Relaxed point defects in La4Ti3O12 (R-3)

Each is one defect in a periodic cell, named by the atoms that it adds and removes. Nearby atoms may have rearranged, and its site needn't be the most stable one. Unless it was free, the lattice is the bulk crystal's, which may come from another functional.

One interstitial S atom (La16O48STi12, charge +1, atomic moments summing to 0.8 μB), loosely relaxed in r2SCAN:
77
Lattice="-5.5623 -3.2114 8.7376 0 6.4228 8.7376 -5.5623 3.2114 -8.7376" pbc="T T T"
La -5.487 3.138 -5.319
O -4.319 2.134 -3.208
O -6.982 2.561 -3.217
O -5.253 4.77 -3.213
Ti -8.355 1.591 -2.36
Ti -2.728 1.595 -2.394
Ti -5.495 6.44 -2.365
La -5.47 3.169 -1.212
O -2.976 3.285 -1.193
O -9.59 0.518 -1.099
O -8.61 3.184 -1.125
O -6.755 5.291 -1.069
O -3.979 5.917 -1.105
O -5.863 8.022 -1.083
O -4.008 0.565 -1.041
O -6.805 1.038 -1.014
O -1.209 1.113 -1.025
Ti -5.526 0.007 0.005
O -4.451 4.205 0.914
O -7.139 3.655 1.05
La -8.337 1.531 1.172
O -5.202 1.517 1.16
La -2.745 1.585 1.211
La -5.572 6.421 1.153
Ti -5.652 3.297 2.222
O -3.858 2.937 3.116
O -5.991 4.841 3.134
O -6.746 7.488 3.145
O -8.688 0.016 3.189
O -3.115 0.023 3.16
O -6.807 2.009 3.155
O -1.176 2.007 3.197
O -9.473 2.708 3.184
O -4.081 6.947 3.265
La -5.567 -0.259 3.379
La -8.403 4.844 3.543
La -2.675 4.963 3.635
S -4.836 2.184 4.455
La -8.317 1.516 5.175
La -5.624 6.519 5.203
La -2.349 1.47 5.296
O -7.064 -0.686 5.402
O -4.344 -1.039 5.538
O -1.562 3.696 5.548
O -7.196 3.763 5.55
O -9.872 4.362 5.53
O -8.038 6.38 5.535
O -4.345 4.645 5.625
O -2.309 6.343 5.616
O -5.866 1.472 5.695
Ti -5.593 3.354 6.384
O -3.963 2.582 7.455
La -8.333 4.818 7.539
La -2.794 4.804 7.507
La -5.556 0.01 7.58
O -5.879 4.8 7.681
O -6.75 2.273 7.861
Ti -8.307 1.608 8.736
Ti -2.799 1.596 8.678
Ti -0.014 6.414 8.732
O -4.371 1.033 9.713
O -7.127 0.488 9.83
O -2.514 3.146 9.786
O -9.879 5.321 9.817
O -4.325 5.284 9.803
O -1.538 5.857 9.792
O -5.205 -1.675 9.855
O -8.151 3.121 9.924
La -5.604 3.175 9.942
O -7.065 5.813 9.88
Ti -5.531 -0.033 11.121
Ti -8.375 4.77 11.111
Ti -2.779 4.811 11.094
O -5.824 1.596 11.946
O -6.821 4.119 11.944
O -4.056 3.743 11.962
La -5.506 3.249 14.03

One interstitial S atom (La16O48STi12, charge +3, atomic moments summing to 0.8 μB), loosely relaxed in r2SCAN:
77
Lattice="-5.5623 -3.2114 8.7376 0 6.4228 8.7376 -5.5623 3.2114 -8.7376" pbc="T T T"
La -5.558 3.212 -5.315
O -4.338 2.182 -3.289
O -7.082 2.623 -3.31
O -5.334 4.784 -3.283
Ti -8.366 1.579 -2.43
Ti -2.788 1.627 -2.403
Ti -5.597 6.411 -2.401
La -5.591 3.181 -1.478
O -8.616 3.319 -1.241
O -3.968 5.827 -1.176
O -9.605 0.582 -1.107
O -4.083 0.589 -1.125
O -6.852 1.055 -1.079
O -1.26 1.057 -1.116
O -5.84 8.045 -1.144
O -3.136 3.199 -1.006
O -6.709 5.349 -0.985
O -5.258 1.77 0.996
O -7.098 3.472 0.992
La -8.466 1.427 1.204
La -2.667 1.646 1.187
La -5.584 6.478 1.198
O -3.998 4.636 1.318
S -5.673 3.162 1.496
O -3.143 0.069 3.126
O -9.497 2.664 3.138
O -4.03 6.864 3.138
O -6.742 7.57 3.136
O -8.729 -0.016 3.155
O -1.232 2.108 3.163
O -6.794 1.898 3.312
O -3.87 2.73 3.276
O -6.135 4.917 3.26
La -5.579 -0.169 3.505
La -2.676 4.846 3.484
La -8.513 4.897 3.478
Ti -5.573 3.222 3.89
La -8.428 1.571 5.148
La -2.729 1.565 5.137
La -5.601 6.479 5.121
O -4.489 4.318 5.343
O -5.152 1.708 5.416
O -7.069 3.601 5.399
O -4.409 -1.099 5.51
O -7.105 -0.443 5.545
O -9.884 4.299 5.512
O -8.032 6.356 5.498
O -2.465 6.389 5.538
O -1.637 3.722 5.554
Ti -5.586 3.182 6.547
La -5.534 -0.071 7.511
La -8.441 4.807 7.482
La -2.748 4.926 7.503
O -6.688 2.119 7.644
O -3.961 2.786 7.622
O -5.932 4.829 7.593
Ti -2.835 1.669 8.62
Ti -5.6 6.343 8.623
Ti -8.326 1.628 8.693
Ti -0.015 6.408 8.691
O -7.919 3.394 9.63
O -4.265 1.02 9.727
O -4.296 5.358 9.7
O -1.565 5.848 9.728
O -5.321 -1.644 9.796
O -7.004 0.573 9.773
O -9.861 5.382 9.75
O -2.485 3.086 9.889
O -6.961 5.961 9.917
La -5.548 3.203 9.974
Ti -5.539 -0.008 11.071
Ti -8.346 4.75 11.072
Ti -2.791 4.853 11.071
O -5.78 1.63 11.936
O -4.085 3.813 11.932
O -6.81 4.178 11.962
La -5.581 3.194 13.979

One interstitial S atom (La16O48STi12, charge +5, atomic moments summing to 0.9 μB), loosely relaxed in r2SCAN:
77
Lattice="-5.5623 -3.2114 8.7376 0 6.4228 8.7376 -5.5623 3.2114 -8.7376" pbc="T T T"
La -5.574 3.188 -5.291
O -4.306 2.228 -3.26
O -7.043 2.616 -3.251
O -5.383 4.779 -3.238
Ti -8.332 1.58 -2.403
Ti -2.769 1.612 -2.386
Ti -5.569 6.43 -2.379
La -5.575 3.186 -1.299
O -4.138 0.528 -1.185
O -8.63 3.357 -1.222
O -3.93 5.83 -1.218
O -9.629 0.636 -1.074
O -1.3 1.012 -1.057
O -3.071 3.197 -1.052
O -5.772 8.049 -1.096
O -6.89 1.092 -0.986
O -6.75 5.411 -0.971
Ti -5.565 0.058 0.035
Ti -8.301 4.779 0.023
O -4.392 4.393 0.981
O -5.195 1.669 1.06
O -7.135 3.604 1.051
La -8.412 1.518 1.181
La -2.697 1.6 1.208
La -5.613 6.549 1.189
Ti -5.467 3.339 1.967
O -8.67 0.043 3.2
O -3.113 0.059 3.179
O -1.261 2.1 3.2
O -9.486 2.669 3.19
O -4.019 2.79 3.191
O -6.025 4.76 3.181
O -4.053 6.882 3.171
O -6.752 7.497 3.206
O -6.615 2.118 3.411
La -5.516 -0.24 3.494
La -8.47 4.896 3.484
La -2.694 4.858 3.558
S -5.772 2.965 4.419
La -2.624 1.549 5.176
La -5.559 6.524 5.183
La -8.551 1.44 5.256
O -5.233 1.811 5.328
O -6.945 3.491 5.32
O -4.379 -1.04 5.541
O -9.836 4.303 5.53
O -4.49 4.294 5.528
O -2.459 6.366 5.548
O -7.061 -0.48 5.553
O -1.622 3.745 5.575
O -7.986 6.332 5.566
Ti -5.471 3.329 6.88
La -5.523 -0.115 7.578
O -6.708 2.086 7.622
La -8.495 4.856 7.585
La -2.686 4.93 7.567
O -3.986 2.787 7.742
O -6.027 4.827 7.714
Ti -5.569 -3.192 8.744
Ti -8.289 1.632 8.695
O -8.038 3.276 9.719
O -5.334 -1.603 9.822
O -4.349 1.016 9.765
O -9.832 5.424 9.8
O -4.286 5.358 9.752
O -1.505 5.803 9.809
O -7.164 0.615 9.893
O -2.514 3.102 9.96
O -6.993 5.932 9.967
La -5.565 3.188 10.073
Ti -5.528 -0.009 11.137
Ti -8.356 4.797 11.125
Ti -2.78 4.827 11.114
O -5.798 1.627 11.994
O -4.103 3.824 11.996
O -6.823 4.173 11.991
La -5.563 3.189 14.027

One interstitial B atom (BLa16O48Ti12, charge +3), loosely relaxed in r2SCAN:
77
Lattice="-5.5623 -3.2114 8.7376 0 6.4228 8.7376 -5.5623 3.2114 -8.7376" pbc="T T T"
La -5.605 3.164 -5.316
O -7.067 2.639 -3.263
O -4.315 2.231 -3.227
O -5.411 4.777 -3.215
Ti -8.322 1.592 -2.399
Ti -2.74 1.63 -2.377
Ti -5.588 6.444 -2.367
La -5.587 3.21 -1.211
O -8.617 3.321 -1.182
O -3.974 5.855 -1.176
O -4.087 0.529 -1.149
O -9.594 0.599 -1.077
O -3.095 3.23 -1.077
O -5.808 8.093 -1.143
O -6.848 1.114 -1.018
O -1.267 1.109 -1.027
O -6.746 5.42 -0.961
Ti -5.557 0.066 0.033
Ti -8.295 4.78 0.033
O -4.41 4.327 0.977
O -5.225 1.62 1.096
O -7.166 3.678 1.118
La -8.353 1.566 1.215
La -2.73 1.627 1.201
La -5.583 6.476 1.196
Ti -5.397 3.34 2.214
O -3.134 0.048 3.167
O -8.725 0.051 3.181
O -1.218 2.059 3.187
O -9.478 2.708 3.195
O -3.889 2.838 3.165
O -5.922 4.835 3.173
O -4.052 6.939 3.219
O -6.769 7.492 3.195
O -6.62 2.044 3.369
La -5.523 -0.212 3.47
La -8.349 4.842 3.488
La -2.714 4.909 3.576
B -6.207 2.455 4.605
La -2.685 1.575 5.143
La -5.547 6.529 5.226
La -8.661 1.428 5.275
O -5.24 1.776 5.314
O -6.966 3.399 5.29
O -4.374 -1.053 5.537
O -7.085 -0.433 5.542
O -9.838 4.286 5.52
O -1.627 3.73 5.554
O -4.34 4.465 5.608
O -7.975 6.331 5.564
O -2.357 6.411 5.566
Ti -5.415 3.4 6.651
La -5.528 -0.011 7.544
La -8.455 4.83 7.586
O -6.022 4.847 7.631
La -2.69 4.901 7.565
O -6.736 2.134 7.665
O -4.012 2.749 7.663
Ti -5.557 -3.168 8.74
Ti -8.272 1.634 8.693
O -5.25 -1.612 9.832
O -7.134 0.566 9.848
O -4.359 1.045 9.758
O -8.067 3.235 9.782
O -4.331 5.328 9.761
O -9.857 5.368 9.779
O -1.509 5.852 9.811
O -2.518 3.163 9.892
O -7.055 5.906 9.891
La -5.575 3.181 9.998
Ti -5.527 0.001 11.132
Ti -8.359 4.815 11.119
Ti -2.787 4.801 11.095
O -5.847 1.63 11.972
O -4.069 3.766 11.981
O -6.799 4.218 11.965
La -5.507 3.181 14.004

One interstitial B atom (BLa16O48Ti12, charge +1, atomic moments summing to 1.8 μB), loosely relaxed in r2SCAN:
77
Lattice="-5.5623 -3.2114 8.7376 0 6.4228 8.7376 -5.5623 3.2114 -8.7376" pbc="T T T"
La -5.562 3.21 -5.341
O -4.33 2.155 -3.306
O -7.101 2.67 -3.301
O -5.269 4.809 -3.31
Ti -8.343 1.574 -2.407
Ti -2.767 1.629 -2.402
Ti -5.588 6.428 -2.402
La -5.565 3.217 -1.507
O -5.907 8.068 -1.156
O -9.581 0.492 -1.137
O -4.018 0.575 -1.122
O -6.818 1.094 -1.11
O -1.201 1.098 -1.129
O -8.626 3.221 -1.119
O -3.099 3.209 -1.147
O -6.785 5.367 -1.141
O -4.056 5.866 -1.115
O -5.301 1.849 1.003
O -6.862 3.669 0.989
O -4.505 4.113 1.022
La -8.272 1.606 1.226
La -2.814 1.663 1.216
B -5.557 3.208 1.153
La -5.587 6.355 1.223
O -8.743 0.018 3.133
O -1.212 2.055 3.135
O -6.753 7.551 3.139
O -3.154 0.064 3.172
O -9.484 2.698 3.174
O -4.058 6.874 3.184
O -6.768 1.96 3.293
O -3.881 2.78 3.294
O -6.046 4.877 3.294
La -5.575 -0.118 3.506
La -8.448 4.881 3.496
La -2.682 4.872 3.494
Ti -5.56 3.212 4.062
La -8.389 1.57 5.149
La -2.731 1.599 5.158
La -5.564 6.467 5.159
O -5.142 1.629 5.426
O -7.142 3.624 5.419
O -4.397 4.371 5.403
O -4.391 -1.102 5.532
O -7.074 -0.47 5.488
O -1.613 3.747 5.48
O -9.876 4.357 5.524
O -7.989 6.365 5.496
O -2.41 6.384 5.527
Ti -5.565 3.214 6.573
La -5.528 -0.033 7.502
La -8.404 4.785 7.502
La -2.763 4.884 7.491
O -5.902 4.859 7.617
O -6.8 2.138 7.666
O -3.99 2.706 7.652
Ti -8.32 1.583 8.664
Ti -2.779 1.636 8.66
Ti -5.591 6.416 8.659
O -5.182 -1.627 9.779
O -7.109 0.515 9.807
O -4.278 1.057 9.797
O -8.077 3.143 9.832
O -2.459 3.179 9.82
O -9.923 5.285 9.758
O -4.347 5.406 9.785
O -7.107 5.887 9.817
O -1.573 5.938 9.767
La -5.565 3.213 9.969
Ti -5.527 -0.01 11.061
Ti -8.373 4.786 11.067
Ti -2.787 4.86 11.072
O -5.829 1.634 11.916
O -4.063 3.775 11.919
O -6.798 4.234 11.926
La -5.57 3.205 14.009
Ti -5.559 3.211 17.454

One interstitial B atom (BLa16O48Ti12, atomic moments summing to 0.9 μB), loosely relaxed in r2SCAN:
77
Lattice="-5.5623 -3.2114 8.7376 0 6.4228 8.7376 -5.5623 3.2114 -8.7376" pbc="T T T"
La -5.564 3.215 -5.353
O -4.325 2.166 -3.308
O -7.095 2.668 -3.301
O -5.269 4.81 -3.312
Ti -8.343 1.573 -2.406
Ti -2.765 1.622 -2.397
Ti -5.588 6.429 -2.4
La -5.566 3.219 -1.507
O -6.763 5.363 -1.155
O -5.921 8.066 -1.154
O -9.578 0.487 -1.138
O -3.999 0.58 -1.136
O -6.823 1.107 -1.104
O -1.195 1.107 -1.13
O -8.621 3.207 -1.116
O -3.103 3.202 -1.143
O -4.056 5.877 -1.115
O -5.291 1.854 1.023
O -6.848 3.67 1.004
O -4.494 4.115 1.043
La -8.27 1.606 1.235
La -2.81 1.66 1.223
B -5.546 3.211 1.179
La -5.594 6.358 1.231
O -8.764 0.021 3.134
O -1.205 2.043 3.131
O -6.751 7.564 3.138
O -3.163 0.06 3.172
O -9.48 2.704 3.179
O -4.057 6.861 3.183
O -6.785 1.938 3.298
O -3.858 2.77 3.298
O -6.055 4.9 3.296
La -5.579 -0.11 3.496
La -8.432 4.878 3.495
La -2.694 4.855 3.489
Ti -5.56 3.213 4.078
La -8.397 1.56 5.152
La -2.715 1.6 5.155
La -5.564 6.482 5.157
O -5.13 1.62 5.432
O -7.159 3.623 5.422
O -4.394 4.382 5.4
O -4.387 -1.107 5.527
O -7.074 -0.464 5.485
O -1.617 3.744 5.472
O -9.882 4.367 5.522
O -7.974 6.368 5.496
O -2.399 6.384 5.517
Ti -5.566 3.212 6.566
La -5.52 -0.031 7.495
La -8.393 4.794 7.493
La -2.78 4.874 7.481
O -5.907 4.842 7.609
O -6.799 2.121 7.652
O -4.005 2.71 7.652
Ti -8.323 1.582 8.665
Ti -2.772 1.632 8.668
Ti -5.594 6.424 8.667
O -5.176 -1.628 9.776
O -7.111 0.513 9.809
O -4.309 1.056 9.804
O -8.086 3.154 9.824
O -2.458 3.19 9.825
O -9.936 5.281 9.757
O -4.339 5.394 9.784
O -7.129 5.877 9.825
O -1.578 5.946 9.765
La -5.57 3.21 9.959
Ti -5.527 -0.001 11.054
Ti -8.369 4.79 11.058
Ti -2.789 4.859 11.071
O -5.842 1.637 11.918
O -4.06 3.766 11.918
O -6.795 4.234 11.924
La -5.568 3.207 13.999
Ti -5.561 3.21 17.451

One interstitial B atom (BLa16O48Ti12, charge +2, atomic moments summing to 0.9 μB), loosely relaxed in r2SCAN:
77
Lattice="-5.5623 -3.2114 8.7376 0 6.4228 8.7376 -5.5623 3.2114 -8.7376" pbc="T T T"
La -5.6 3.156 -5.304
O -7.075 2.652 -3.255
O -4.322 2.226 -3.227
O -5.407 4.776 -3.219
Ti -8.324 1.599 -2.395
Ti -2.752 1.627 -2.369
Ti -5.588 6.434 -2.358
O -4.069 0.541 -1.154
La -5.579 3.218 -1.191
O -8.633 3.323 -1.186
O -3.962 5.855 -1.195
O -9.589 0.591 -1.076
O -3.078 3.217 -1.085
O -5.815 8.099 -1.148
O -6.851 1.134 -1.014
O -1.256 1.107 -1.034
O -6.724 5.433 -0.967
Ti -5.56 0.06 0.028
Ti -8.303 4.786 0.022
O -4.354 4.351 1.02
O -5.215 1.625 1.095
O -7.131 3.67 1.083
La -8.35 1.575 1.212
La -2.734 1.63 1.205
La -5.586 6.461 1.216
Ti -5.415 3.321 2.21
O -3.141 0.042 3.163
O -8.738 0.052 3.18
O -1.212 2.043 3.185
O -9.477 2.706 3.202
O -3.877 2.811 3.173
O -5.956 4.848 3.169
O -4.052 6.934 3.223
O -6.774 7.503 3.198
O -6.636 2.032 3.38
La -5.526 -0.212 3.469
La -8.354 4.842 3.488
La -2.747 4.888 3.571
B -6.208 2.46 4.606
La -2.7 1.586 5.129
La -5.541 6.499 5.225
La -8.654 1.426 5.279
O -5.247 1.771 5.318
O -6.971 3.404 5.288
O -4.38 -1.059 5.536
O -7.082 -0.432 5.534
O -1.624 3.726 5.544
O -9.84 4.301 5.523
O -4.332 4.468 5.602
O -7.968 6.338 5.567
O -2.347 6.408 5.562
Ti -5.432 3.381 6.671
La -5.544 -0.006 7.545
La -2.705 4.898 7.546
La -8.456 4.829 7.585
O -6.023 4.879 7.606
O -6.697 2.165 7.69
O -3.99 2.751 7.659
Ti -5.556 -3.169 8.74
Ti -8.3 1.628 8.713
O -5.244 -1.616 9.833
O -7.1 0.553 9.838
O -4.347 1.045 9.783
O -8.062 3.274 9.773
O -4.333 5.316 9.755
O -9.874 5.362 9.784
O -1.518 5.855 9.807
O -2.509 3.158 9.9
O -7.065 5.917 9.903
La -5.585 3.168 9.992
Ti -5.531 0.004 11.125
Ti -8.355 4.813 11.107
Ti -2.792 4.798 11.089
O -5.864 1.627 11.972
O -4.071 3.763 11.979
O -6.798 4.218 11.962
La -5.511 3.175 14.002
